Relaxed surfaces of Sc2Rh3Ge5 (C2/c)

Miller indices refer to the conventional cell with roughly a = 11.2 Å, b = 11.8 Å, c = 5.7 Å, beta = 118.3°. A slab's termination, or an adsorbate's site, needn't be the most stable one. Unless it was free, the lattice is the bulk crystal's, which may come from another functional.

A (021) slab (30 Ge, 18 Rh and 12 Sc atoms), relaxed in r2SCAN:
60
Lattice="8.3859 0 0 -3.7886 10.3581 0 0 0 26.38" pbc="T T F"
Ge -1.683 10.331 7.766
Sc 1.773 3.048 8.073
Sc -0.188 7.788 8.134
Ge -0.361 4.954 8.403
Ge 3.367 7.601 8.355
Ge 4.615 0.019 8.671
Rh 4.942 2.361 8.711
Rh -2.86 8.584 8.897
Ge 7.344 2.536 8.966
Ge 3.966 4.526 9.079
Rh 1.959 5.762 9.08
Rh 0.745 1.058 9.596
Ge -2.134 6.576 9.829
Rh 1.659 8.586 10.011
Ge 3.066 1.658 10.099
Rh 6.113 4.24 10.35
Ge 3.903 9.558 10.334
Ge 0.415 6.64 10.654
Sc -1.193 9.282 11.114
Sc 0.84 3.757 11.232
Sc 5.756 1.117 11.29
Sc 3.7 6.632 11.367
Ge 4.075 3.718 11.671
Ge 0.659 0.949 12.06
Rh -1.32 6.048 12.261
Ge 1.659 8.591 12.476
Rh 2.959 1.761 12.565
Ge 6.668 3.643 12.657
Rh 3.975 9.381 12.857
Ge 1.026 6.073 13.17
Ge -2.625 7.891 13.21
Rh 2.813 4.583 13.523
Ge 0.119 10.321 13.722
Rh 7.617 1.845 13.815
Ge 5.128 5.373 13.903
Rh -0.279 7.916 14.119
Ge 1.531 2.657 14.32
Ge 2.713 10.246 14.709
Sc 3.087 7.332 15.013
Sc 4.82 2.488 15.09
Sc -2.439 10.207 15.148
Sc -0.405 4.682 15.266
Ge -2.014 7.324 15.726
Ge 2.885 4.406 16.046
Rh 0.674 9.723 16.03
Ge 7.51 1.947 16.281
Rh 5.128 5.377 16.369
Ge 0.535 7.388 16.551
Rh 1.445 2.548 16.784
Rh 4.828 8.201 17.3
Ge 2.821 9.438 17.301
Ge 3.232 1.069 17.414
Rh 1.261 5.38 17.483
Rh 5.634 1.244 17.669
Ge 5.961 3.587 17.709
Ge 3.42 6.363 18.025
Ge -1.237 9.01 17.977
Sc -1.411 6.176 18.245
Sc 0.417 0.557 18.307
Ge 0.084 3.633 18.614
